Relaxed structures: ScZr4TiSi4

In ScZr4TiSi4, one Si atom in 16 was replaced by Ni, Ga or Ge. All runs used one cell of 40 atoms, in which the atoms and the lattice relaxed.

Ni substituting for Si in ScZr4TiSi4 (P4/m), 1 in 16, relaxed in r2SCAN:
40
Lattice="-7.0053 6.9762 0 -6.9892 -6.96 0 6.9972 -0.0081 7.4613" pbc="T T T"
Si -7.859 -4.279 0
Ni -6.105 -2.648 0
Si -9.652 -0.879 0
Si -2.646 -0.875 0
Sc -6.981 -0.041 0
Sc -0.004 -0.001 0
Si -11.347 0.901 0
Si -4.342 0.884 0
Si -7.882 2.625 0
Ti -10.464 3.502 0
Ti -3.527 3.491 0
Si -6.121 4.344 0
Zr -5.732 -4.628 1.848
Zr -4.683 -1.273 1.837
Zr -8.265 -2.299 1.867
Zr -1.25 -2.318 1.861
Zr -9.329 1.253 1.878
Zr -2.312 1.271 1.855
Zr -5.746 2.322 1.861
Zr -4.68 5.729 1.867
Si -4.353 -6.081 3.734
Si -0.881 -4.328 3.731
Ti -3.488 -3.477 3.745
Si -6.108 -2.63 3.727
Si -2.653 -0.875 3.718
Sc -6.998 0.009 3.743
Sc -0.001 0.001 3.718
Si -4.361 0.887 3.728
Si -0.889 2.64 3.73
Ti -3.496 3.492 3.716
Si -6.116 4.338 3.735
Si -2.661 6.093 3.744
Zr -2.304 -5.697 5.606
Zr -1.267 -2.307 5.595
Zr 2.314 -1.281 5.624
Zr -4.672 -1.239 5.594
Zr -2.332 1.244 5.583
Zr -5.74 2.34 5.614
Zr 1.251 2.314 5.601
Zr -1.258 4.65 5.6

Ni substituting for Si in ScZr4TiSi4 (P4/m), 1 in 16, relaxed in PBEsol:
40
Lattice="-6.9592 6.9312 0 -6.9428 -6.9147 0 6.951 -0.0082 7.3607" pbc="T T T"
Si -7.803 -4.254 0
Ni -6.064 -2.626 0
Si -9.579 -0.869 0
Si -2.627 -0.869 0
Sc -6.935 -0.036 0
Sc -0.003 -0.001 0
Si -11.275 0.9 0
Si -4.316 0.878 0
Si -7.83 2.604 0
Ti -10.394 3.479 0
Ti -3.503 3.469 0
Si -6.081 4.316 0
Zr -5.696 -4.6 1.829
Zr -8.208 -2.282 1.843
Zr -1.245 -2.299 1.834
Zr -4.657 -1.267 1.816
Zr -2.294 1.263 1.829
Zr -5.705 2.301 1.835
Zr -4.651 5.69 1.838
Zr -9.264 1.247 1.85
Si -4.326 -6.043 3.684
Si -0.876 -4.304 3.681
Ti -3.467 -3.454 3.692
Si -6.071 -2.607 3.68
Si -2.632 -0.87 3.666
Sc -6.952 0.009 3.696
Sc -0.001 0.001 3.665
Si -4.334 0.88 3.677
Si -0.884 2.619 3.68
Ti -3.475 3.469 3.668
Si -6.079 4.316 3.681
Si -2.64 6.053 3.694
Zr -2.286 -5.66 5.532
Zr -1.257 -2.29 5.518
Zr 2.294 -1.275 5.545
Zr -4.642 -1.233 5.523
Zr -2.313 1.238 5.51
Zr -5.704 2.323 5.532
Zr 1.246 2.293 5.525
Zr -1.253 4.624 5.527

Ni substituting for Si in ScZr4TiSi4 (P4/m), 1 in 16, relaxed in HSE06:
40
Lattice="-6.9867 6.9586 0 -6.9729 -6.9447 0 6.9798 -0.0069 7.4425" pbc="T T T"
Si -7.849 -4.277 0
Ni -6.09 -2.64 0
Si -9.628 -0.891 0
Si -2.636 -0.884 0
Sc -6.963 -0.044 0
Sc -0.004 -0.004 0
Si -11.322 0.907 0
Si -4.334 0.889 0
Si -7.87 2.612 0
Ti -10.429 3.491 0
Ti -3.52 3.482 0
Si -6.097 4.341 0
Zr -5.721 -4.618 1.837
Zr -4.655 -1.262 1.835
Zr -8.251 -2.305 1.861
Zr -1.247 -2.324 1.858
Zr -9.314 1.247 1.875
Zr -2.313 1.266 1.851
Zr -5.734 2.328 1.855
Zr -4.662 5.721 1.866
Si -4.349 -6.057 3.725
Si -0.889 -4.322 3.723
Ti -3.476 -3.468 3.74
Si -6.08 -2.623 3.709
Si -2.64 -0.881 3.711
Sc -6.979 0.008 3.726
Sc 0.001 0.001 3.717
Si -4.356 0.895 3.717
Si -0.896 2.63 3.72
Ti -3.483 3.484 3.702
Si -6.087 4.328 3.734
Si -2.647 6.071 3.732
Zr -2.307 -5.685 5.591
Zr -1.272 -2.312 5.582
Zr 2.325 -1.269 5.608
Zr -4.655 -1.231 5.576
Zr -2.334 1.24 5.568
Zr -5.728 2.334 5.606
Zr 1.246 2.321 5.588
Zr -1.254 4.627 5.584

Ga substituting for Si in ScZr4TiSi4 (P4/m), 1 in 16, relaxed in r2SCAN:
40
Lattice="-6.9945 6.9838 0 -6.9872 -6.9765 0 6.9909 -0.0037 7.5056" pbc="T T T"
Si -7.885 -4.342 0
Ga -6.102 -2.617 0
Si -9.633 -0.885 0
Si -2.65 -0.885 0
Sc -6.998 0.022 0
Si -11.345 0.891 0
Si -4.352 0.88 0
Si -7.871 2.647 0
Ti -10.453 3.486 0
Ti -3.506 3.491 0
Si -6.103 4.347 0
Sc -6.996 6.981 0
Zr -5.742 -4.674 1.889
Zr -8.267 -2.326 1.891
Zr -1.245 -2.323 1.876
Zr -4.648 -1.232 1.888
Zr -9.321 1.252 1.871
Zr -2.328 1.253 1.872
Zr -5.737 2.333 1.879
Zr -4.666 5.732 1.882
Si -0.883 -4.343 3.747
Ti -3.491 -3.486 3.745
Si -6.105 -2.638 3.741
Sc -6.991 0.003 3.75
Si -4.343 -6.093 3.751
Si -2.639 -0.878 3.753
Sc 0 0 3.756
Si -4.347 0.887 3.754
Si -0.886 2.637 3.758
Ti -3.495 3.494 3.76
Si -6.109 4.342 3.765
Si -2.643 6.102 3.753
Zr -2.324 -5.727 5.634
Zr -1.276 -2.33 5.615
Zr -4.662 -1.249 5.623
Zr 2.342 -1.236 5.617
Zr -2.33 1.248 5.635
Zr -5.746 2.306 5.617
Zr 1.254 2.329 5.627
Zr -1.248 4.657 5.63

Ga substituting for Si in ScZr4TiSi4 (P4/m), 1 in 16, relaxed in PBEsol:
40
Lattice="-6.9508 6.9418 0 -6.9446 -6.9357 0 6.9477 -0.0031 7.3923" pbc="T T T"
Si -7.836 -4.32 0
Ga -6.063 -2.598 0
Si -9.571 -0.879 0
Si -2.63 -0.88 0
Sc -6.956 0.023 0
Si -11.278 0.884 0
Si -4.328 0.874 0
Si -7.821 2.627 0
Ti -10.388 3.464 0
Ti -3.484 3.47 0
Si -6.066 4.325 0
Sc -6.953 6.938 0
Zr -1.24 -2.303 1.848
Zr -9.258 1.247 1.843
Zr -2.307 1.248 1.845
Zr -5.699 2.313 1.85
Zr -5.704 -4.653 1.86
Zr -8.221 -2.309 1.861
Zr -4.624 -1.227 1.862
Zr -4.643 5.694 1.854
Si -4.319 -6.058 3.695
Si -0.877 -4.321 3.691
Ti -3.471 -3.466 3.689
Si -6.069 -2.619 3.681
Si -2.619 -0.872 3.696
Sc -6.947 0.003 3.692
Sc 0.001 0 3.7
Si -4.322 0.881 3.697
Si -0.88 2.617 3.701
Ti -3.474 3.473 3.703
Si -6.072 4.32 3.711
Si -2.622 6.067 3.696
Zr -2.304 -5.691 5.548
Zr -1.273 -2.312 5.531
Zr -4.639 -1.245 5.538
Zr 2.324 -1.23 5.53
Zr -2.31 1.244 5.549
Zr -5.707 2.286 5.532
Zr 1.249 2.31 5.543
Zr -1.243 4.635 5.545

Ga substituting for Si in ScZr4TiSi4 (P4/m), 1 in 16, relaxed in HSE06:
40
Lattice="-6.9745 6.9602 0 -6.9659 -6.9517 0 6.9702 -0.0043 7.5006" pbc="T T T"
Si -7.873 -4.331 0
Ga -6.076 -2.604 0
Si -9.6 -0.891 0
Si -2.638 -0.892 0
Sc -6.976 0.023 0
Si -11.316 0.901 0
Si -4.345 0.888 0
Si -7.859 2.635 0
Ti -10.418 3.475 0
Ti -3.497 3.48 0
Si -6.073 4.337 0
Sc -6.976 6.957 0
Zr -5.73 -4.651 1.889
Zr -8.24 -2.327 1.891
Zr -1.238 -2.326 1.874
Zr -4.623 -1.223 1.887
Zr -9.304 1.245 1.869
Zr -2.332 1.247 1.87
Zr -5.724 2.335 1.878
Zr -4.642 5.715 1.881
Si -4.334 -6.061 3.749
Si -0.892 -4.332 3.745
Ti -3.479 -3.473 3.742
Si -6.074 -2.624 3.738
Si -2.627 -0.885 3.75
Sc -6.97 0.004 3.747
Sc 0 0 3.753
Si -4.339 0.895 3.752
Si -0.896 2.624 3.756
Ti -3.483 3.483 3.758
Si -6.079 4.332 3.763
Si -2.631 6.071 3.751
Zr -2.328 -5.709 5.631
Zr -1.27 -2.331 5.61
Zr -4.637 -1.241 5.619
Zr 2.347 -1.227 5.614
Zr -2.333 1.241 5.631
Zr -5.734 2.305 5.612
Zr 1.246 2.331 5.622
Zr -1.242 4.63 5.627

Ge substituting for Si in ScZr4TiSi4 (P4/m), 1 in 16, relaxed in r2SCAN:
40
Lattice="-6.9789 6.9748 0 -6.9841 -6.98 0 6.9815 0.0026 7.5104" pbc="T T T"
Si -7.891 -4.363 0
Ge -6.085 -2.615 0
Si -9.62 -0.89 0
Si -2.644 -0.887 0
Sc -6.987 0.013 0
Si -11.327 0.881 0
Si -4.343 0.881 0
Si -7.862 2.638 0
Ti -10.444 3.476 0
Ti -3.492 3.488 0
Si -6.093 4.337 0
Sc -6.979 6.973 0
Zr -5.741 -4.666 1.884
Zr -8.242 -2.333 1.883
Zr -1.25 -2.325 1.877
Zr -4.645 -1.235 1.896
Zr -9.306 1.244 1.872
Zr -2.326 1.245 1.882
Zr -5.731 2.322 1.879
Zr -4.653 5.728 1.878
Ti -3.492 -3.489 3.749
Si -4.344 -6.094 3.751
Si -0.887 -4.341 3.752
Si -6.099 -2.641 3.753
Si -2.635 -0.883 3.76
Sc -6.981 -0.004 3.751
Sc 0.001 -0.001 3.759
Si -4.341 0.884 3.759
Si -0.884 2.637 3.759
Ti -3.49 3.489 3.761
Si -6.096 4.337 3.757
Si -2.633 6.094 3.75
Zr -2.328 -5.732 5.628
Zr -1.261 -2.331 5.628
Zr -4.656 -1.25 5.632
Zr 2.336 -1.233 5.614
Zr -2.325 1.247 5.638
Zr -5.739 2.311 5.626
Zr 1.251 2.325 5.631
Zr -1.247 4.653 5.634

Ge substituting for Si in ScZr4TiSi4 (P4/m), 1 in 16, relaxed in PBEsol:
40
Lattice="-6.9296 6.9268 0 -6.9345 -6.9318 0 6.9321 0.0025 7.413" pbc="T T T"
Si -7.834 -4.335 0
Ge -6.043 -2.596 0
Si -9.549 -0.883 0
Si -2.622 -0.88 0
Sc -6.938 0.013 0
Si -11.25 0.874 0
Si -4.315 0.874 0
Si -7.805 2.617 0
Ti -10.373 3.453 0
Ti -3.468 3.464 0
Si -6.051 4.31 0
Sc -6.93 6.925 0
Zr -9.236 1.238 1.848
Zr -5.698 -4.638 1.859
Zr -8.185 -2.313 1.858
Zr -1.243 -2.303 1.853
Zr -4.618 -1.23 1.871
Zr -2.305 1.238 1.858
Zr -5.688 2.301 1.854
Zr -4.625 5.686 1.854
Si -4.315 -6.052 3.703
Si -0.88 -4.314 3.703
Ti -3.468 -3.465 3.701
Si -6.056 -2.62 3.705
Si -2.614 -0.877 3.712
Sc -6.931 -0.004 3.702
Sc 0.001 -0.001 3.711
Si -4.313 0.878 3.71
Si -0.878 2.615 3.71
Ti -3.465 3.464 3.712
Si -6.054 4.31 3.708
Si -2.611 6.053 3.701
Zr 2.315 -1.228 5.542
Zr -2.307 -5.691 5.555
Zr -1.253 -2.31 5.555
Zr -4.628 -1.243 5.559
Zr -2.304 1.24 5.565
Zr -5.696 2.291 5.554
Zr 1.244 2.304 5.559
Zr -1.24 4.626 5.56

Ge substituting for Si in ScZr4TiSi4 (P4/m), 1 in 16, relaxed in HSE06:
40
Lattice="-6.9633 6.9501 0 -6.9645 -6.9513 0 6.9639 0.0006 7.4999" pbc="T T T"
Si -7.881 -4.348 0
Ge -6.06 -2.602 0
Si -9.59 -0.893 0
Si -2.632 -0.892 0
Sc -6.969 0.015 0
Si -11.304 0.89 0
Si -4.338 0.889 0
Si -7.854 2.626 0
Ti -10.418 3.466 0
Ti -3.484 3.476 0
Si -6.068 4.325 0
Sc -6.963 6.949 0
Zr -5.727 -4.64 1.882
Zr -8.219 -2.33 1.879
Zr -1.245 -2.324 1.873
Zr -4.623 -1.228 1.893
Zr -9.294 1.241 1.87
Zr -2.331 1.241 1.879
Zr -5.718 2.323 1.877
Zr -4.632 5.708 1.876
Si -4.336 -6.06 3.747
Si -0.895 -4.327 3.747
Ti -3.483 -3.474 3.744
Si -6.071 -2.625 3.747
Sc -6.964 -0.002 3.746
Si -2.623 6.062 3.746
Si -2.624 -0.889 3.754
Sc 0 -0.001 3.754
Si -4.335 0.89 3.753
Si -0.895 2.624 3.753
Ti -3.482 3.477 3.756
Si -6.071 4.326 3.753
Zr -2.331 -5.71 5.62
Zr -1.255 -2.329 5.621
Zr -4.633 -1.243 5.624
Zr 2.341 -1.227 5.607
Zr -2.33 1.242 5.63
Zr -5.727 2.311 5.618
Zr 1.246 2.323 5.623
Zr -1.244 4.627 5.626
